Relaxed structures: I41/amd GdVO4(110) on Pna21 ZnSiN2(100)

2 cells of GdVO4(110) on 2 of ZnSiN2(100), with [001] along [010]; the film is strained by −0.9% and −1.1% in the plane and +1.2% along its normal. The learned potential PET-MAD placed the film on the substrate, for up to three pairs of terminations. DFT then relaxed up to 6 Å on each side of the interface, with the rest of the substrate held and the rest of the film rigid, and the same atoms of each slab alone.

The interface (16 Gd, 56 N, 64 O, 28 Si, 16 V and 28 Zn atoms), relaxed in r2SCAN+rVV10:
208
Lattice="0 6.2443 0 -10.0373 0 0 0 0 51.2" pbc="T T F"
N -9.549 5.348 6.768
N -4.53 5.348 6.768
Zn -7.686 5.465 7.004
Zn -2.667 5.465 7.004
N -9.266 2.506 7.078
N -4.248 2.506 7.078
Si -7.652 2.41 7.327
Si -2.633 2.41 7.327
N -6.741 3.793 7.546
N -1.723 3.793 7.546
Zn -5.02 0.754 7.596
Zn -0.002 0.754 7.596
Si -10 3.984 7.621
Si -4.982 3.984 7.621
N -7.02 0.945 7.888
N -2.002 0.945 7.888
N -9.576 4.049 9.372
N -4.557 4.049 9.372
Si -7.542 0.767 9.589
Si -2.523 0.767 9.589
Zn -7.548 3.928 9.572
Zn -2.53 3.928 9.572
N -9.261 0.621 9.653
N -4.242 0.621 9.653
N -6.748 5.623 10.226
N -1.73 5.623 10.226
Si -10.021 5.458 10.299
Si -5.003 5.458 10.299
Zn -10.026 2.342 10.351
Zn -5.007 2.342 10.351
N -7.044 2.179 10.486
N -2.026 2.179 10.486
N -9.561 5.296 11.981
N -4.543 5.296 11.981
Zn -7.528 5.467 12.108
Zn -2.509 5.467 12.108
Si -7.531 2.341 12.165
Si -2.513 2.341 12.165
N -9.267 2.505 12.253
N -4.248 2.505 12.253
N -6.757 3.739 12.836
N -1.739 3.739 12.836
Si -5.022 3.903 12.924
Si -0.003 3.903 12.924
Zn -5.018 0.777 12.981
Zn 0 0.777 12.981
N -7.052 0.948 13.108
N -2.033 0.948 13.108
N -9.561 4.071 14.595
N -4.543 4.071 14.595
Zn -7.528 3.899 14.723
Zn -2.509 3.899 14.723
Si -7.531 0.781 14.779
Si -2.513 0.781 14.779
N -9.267 0.617 14.868
N -4.248 0.617 14.868
Si -5.022 5.463 15.539
Si -0.003 5.463 15.539
N -6.757 5.627 15.45
N -1.739 5.627 15.45
Zn -5.018 2.345 15.595
Zn 0 2.345 15.595
N -7.052 2.174 15.722
N -2.033 2.174 15.722
N -9.561 5.296 17.21
N -4.543 5.296 17.21
Zn -7.528 5.467 17.337
Zn -2.509 5.467 17.337
Si -7.531 2.341 17.393
Si -2.513 2.341 17.393
N -9.267 2.505 17.482
N -4.248 2.505 17.482
N -6.757 3.739 18.065
N -1.739 3.739 18.065
Zn -5.018 0.777 18.21
Zn 0 0.777 18.21
Si -5.022 3.903 18.153
Si -0.003 3.903 18.153
N -7.052 0.948 18.337
N -2.033 0.948 18.337
N -9.555 4.06 19.816
N -4.53 4.073 19.816
Si -7.524 0.791 20.015
Si -2.51 0.785 20.024
Zn -7.515 3.897 19.957
Zn -2.508 3.883 19.962
N -9.269 0.629 20.09
N -4.247 0.645 20.084
Si -5.024 5.48 20.731
Si -0.011 5.458 20.723
N -6.757 5.624 20.652
N -1.748 5.614 20.685
Zn -10.016 2.361 20.83
Zn -5 2.367 20.846
N -7.044 2.193 20.965
N -2.009 2.166 21.008
N -9.562 5.278 22.368
N -4.545 5.321 22.379
Zn -7.52 5.432 22.579
Zn -2.522 5.355 22.606
Si -7.485 2.28 22.677
Si -2.472 2.312 22.71
N -4.214 2.534 22.745
N -9.24 2.467 22.769
Zn -0.056 0.755 23.188
Zn -5.084 0.81 23.359
N -6.773 3.737 23.382
Si -9.938 3.931 23.408
Si -5.013 3.968 23.404
N -7.062 0.852 23.54
N -1.647 3.68 23.463
N -1.995 0.811 23.602
O -9.134 4.407 24.764
O -4.439 4.495 24.804
O -3.844 1.704 25.288
V -2.52 0.761 25.467
O -6.263 2.506 25.525
V -7.487 3.602 25.541
Gd -7.463 0.617 25.849
Gd -2.615 3.717 25.783
O -1.406 1.761 26.268
O -8.561 2.52 26.43
O -6.836 4.799 26.564
O -2.964 5.773 26.583
O -9.201 0.074 27.244
O -5.847 0.878 27.389
O -0.948 4.112 27.366
O -4.001 3.213 27.498
Gd -10.024 2.108 28.177
Gd -4.979 5.191 28.227
V -0.008 5.219 28.235
V -4.993 2.071 28.282
O -5.977 3.155 29.137
O -9.066 4.143 29.132
O -0.923 0.074 29.163
O -4.088 1.01 29.235
O -8.425 1.599 29.836
O -1.566 2.578 29.849
O -3.43 4.745 29.882
O -6.558 5.683 29.874
V -7.505 0.529 30.794
Gd -2.488 0.529 30.797
Gd -7.506 3.651 30.797
V -2.486 3.651 30.794
O -6.579 1.61 31.735
O -3.417 2.57 31.731
O -1.56 4.733 31.735
O -8.435 5.692 31.731
O -4.068 0.051 32.423
O -0.906 1.008 32.423
O -9.087 3.173 32.423
O -5.925 4.13 32.423
V -10.015 2.09 33.36
Gd -4.997 2.091 33.358
Gd -10.016 5.213 33.358
V -4.996 5.212 33.36
O -5.912 0.057 34.301
O -9.098 1 34.301
O -0.893 3.179 34.301
O -4.08 4.122 34.301
O -3.401 1.62 34.977
O -6.588 2.56 34.98
O -8.42 4.742 34.977
O -1.569 5.682 34.98
Gd -7.506 0.529 35.921
V -2.486 0.529 35.918
V -7.505 3.651 35.918
Gd -2.488 3.651 35.921
O -1.56 1.61 36.859
O -8.435 2.57 36.855
O -6.579 4.733 36.859
O -3.417 5.692 36.855
O -9.087 0.051 37.547
O -5.925 1.008 37.547
O -4.068 3.173 37.547
O -0.906 4.13 37.547
Gd -10.016 2.091 38.482
V -4.996 2.09 38.484
V -10.015 5.212 38.484
Gd -4.997 5.213 38.482
O -0.895 0.063 39.416
O -4.077 0.994 39.414
O -5.914 3.185 39.416
O -9.095 4.116 39.414
O -8.421 1.617 40.062
O -1.567 2.562 40.067
O -3.402 4.739 40.062
O -6.585 5.684 40.067
V -7.504 0.53 40.984
Gd -2.487 0.528 41.041
Gd -7.506 3.651 41.041
V -2.486 3.652 40.984
O -6.555 1.611 41.901
O -3.44 2.568 41.897
O -1.537 4.733 41.901
O -8.458 5.691 41.897
O -3.98 0.03 42.678
O -0.995 1.026 42.682
O -8.999 3.152 42.678
O -6.014 4.148 42.682
Gd -4.993 2.09 43.403
Gd -10.012 5.212 43.403
V -10.014 2.091 43.638
V -4.995 5.213 43.638
O -5.748 0.208 44.506
O -9.258 0.853 44.505
O -0.729 3.33 44.506
O -4.239 3.975 44.505

The strained slab of I41/amd GdVO4(110) alone (16 Gd, 64 O and 16 V atoms), relaxed in r2SCAN+rVV10:
96
Lattice="0 6.2443 0 -10.0373 0 0 0 0 33.6" pbc="T T F"
O -3.248 1.785 6.854
O -6.73 2.466 6.855
O -8.267 4.907 6.854
O -1.711 5.588 6.855
V -2.481 0.564 7.733
V -7.499 3.686 7.733
Gd -7.499 0.564 7.933
Gd -2.481 3.686 7.933
O -1.467 1.621 8.69
O -8.514 2.629 8.688
O -6.486 4.743 8.69
O -3.495 5.751 8.688
O -9.055 0.086 9.488
O -5.945 1.043 9.49
O -4.036 3.208 9.488
O -0.927 4.165 9.49
Gd -10.008 2.125 10.365
V -4.99 2.125 10.404
V -10.009 5.248 10.404
Gd -4.99 5.248 10.365
O -0.889 0.083 11.334
O -4.07 1.046 11.332
O -5.908 3.205 11.334
O -9.089 4.168 11.332
O -8.42 1.649 12.019
O -1.556 2.603 12.021
O -3.401 4.771 12.019
O -6.575 5.725 12.021
V -7.498 0.565 12.956
Gd -2.481 0.565 12.958
Gd -7.5 3.687 12.958
V -2.48 3.687 12.956
O -6.573 1.646 13.896
O -3.41 2.606 13.892
O -1.554 4.768 13.896
O -8.429 5.728 13.892
O -4.062 0.086 14.584
O -0.9 1.043 14.584
O -9.081 3.209 14.584
O -5.918 4.165 14.584
V -10.008 2.126 15.521
Gd -4.991 2.126 15.52
Gd -10.009 5.248 15.52
V -4.99 5.248 15.521
O -5.905 0.093 16.462
O -9.092 1.036 16.462
O -0.887 3.215 16.462
O -4.073 4.158 16.462
O -3.395 1.655 17.138
O -6.582 2.595 17.141
O -8.413 4.777 17.138
O -1.563 5.718 17.141
Gd -7.5 0.565 18.082
V -2.48 0.565 18.08
V -7.498 3.687 18.08
Gd -2.481 3.687 18.082
O -1.554 1.646 19.02
O -8.429 2.606 19.016
O -6.573 4.768 19.02
O -3.41 5.728 19.016
O -9.081 0.086 19.708
O -5.918 1.043 19.708
O -4.062 3.209 19.708
O -0.9 4.165 19.708
Gd -10.009 2.126 20.644
V -4.99 2.126 20.645
V -10.008 5.248 20.645
Gd -4.991 5.248 20.644
O -0.888 0.099 21.577
O -4.07 1.03 21.576
O -5.907 3.221 21.577
O -9.089 4.152 21.576
O -8.414 1.653 22.223
O -1.56 2.598 22.228
O -3.395 4.775 22.223
O -6.579 5.72 22.228
V -7.498 0.565 23.145
V -2.479 3.688 23.145
Gd -2.481 0.564 23.202
Gd -7.499 3.686 23.202
O -6.549 1.647 24.063
O -3.433 2.604 24.058
O -1.53 4.769 24.063
O -8.452 5.726 24.058
O -3.974 0.066 24.839
O -0.989 1.062 24.843
O -8.992 3.188 24.839
O -6.007 4.184 24.843
Gd -4.987 2.126 25.564
Gd -10.005 5.248 25.564
V -10.008 2.126 25.799
V -4.989 5.248 25.799
O -5.741 0.244 26.668
O -9.251 0.889 26.666
O -0.723 3.366 26.668
O -4.232 4.011 26.666
